Relaxed crystal structures

KInGe2O6 (C2/c), relaxed in r2SCAN:
{"group": "C2/c", "cell": {"a": 10.346, "b": 9.53, "c": 5.636, "beta": 105.05}, "sites": [["K", "4e", 0, 0.1886, 0.25], ["In", "4e", 0, 0.6029, 0.25], ["Ge", "8f", 0.2148, 0.0893, 0.7892], ["O", "8f", 0.1103, 0.4283, 0.1302], ["O", "8f", 0.1492, 0.0159, 0.0224], ["O", "8f", 0.1516, 0.2551, 0.7146]]}

Eu2InTaO6 (P21/c), relaxed in r2SCAN:
{"group": "P2_1/n", "cell": {"a": 5.697, "b": 5.777, "c": 8.083, "beta": 90.07}, "sites": [["Eu", "4e", 0.9895, 0.0401, 0.2493], ["In", "2c", 0, 0.5, 0], ["Ta", "2b", 0.5, 0, 0], ["O", "4e", 0.0821, 0.4789, 0.2603], ["O", "4e", 0.7015, 0.2765, 0.0455], ["O", "4e", 0.2229, 0.2037, 0.9582]]}

Yb2InTaO6 (P21/c), relaxed in r2SCAN:
{"group": "P2_1/n", "cell": {"a": 5.485, "b": 5.762, "c": 7.925, "beta": 89.72}, "sites": [["Yb", "4e", 0.9807, 0.0615, 0.2471], ["In", "2c", 0, 0.5, 0], ["Ta", "2b", 0.5, 0, 0], ["O", "4e", 0.1152, 0.4568, 0.2605], ["O", "4e", 0.6825, 0.2902, 0.0643], ["O", "4e", 0.2032, 0.1888, 0.9446]]}

Lu3InO6 (R3), relaxed in r2SCAN:
{"group": "R3", "cell": {"a": 5.599, "c": 14.823}, "sites": [["In", "3a", 0, 0, 0.357], ["Lu", "3a", 0, 0, 0.1435], ["Lu", "3a", 0, 0, 0.6439], ["Lu", "3a", 0, 0, 0.859], ["O", "9b", 0.2955, 0.0024, 0.2516], ["O", "9b", 0.7066, 0.0069, 0.7515]]}

Lu3InO6 (R-3), relaxed in LDA:
{"group": "R-3", "cell": {"a": 9.219, "c": 10.766}, "sites": [["In", "3a", 0, 0, 0], ["In", "3b", 0, 0, 0.5], ["Lu", "18f", 0.0404, 0.266, 0.2075], ["O", "18f", 0.0248, 0.2169, 0.4025], ["O", "18f", 0.1877, 0.1593, 0.1289]]}
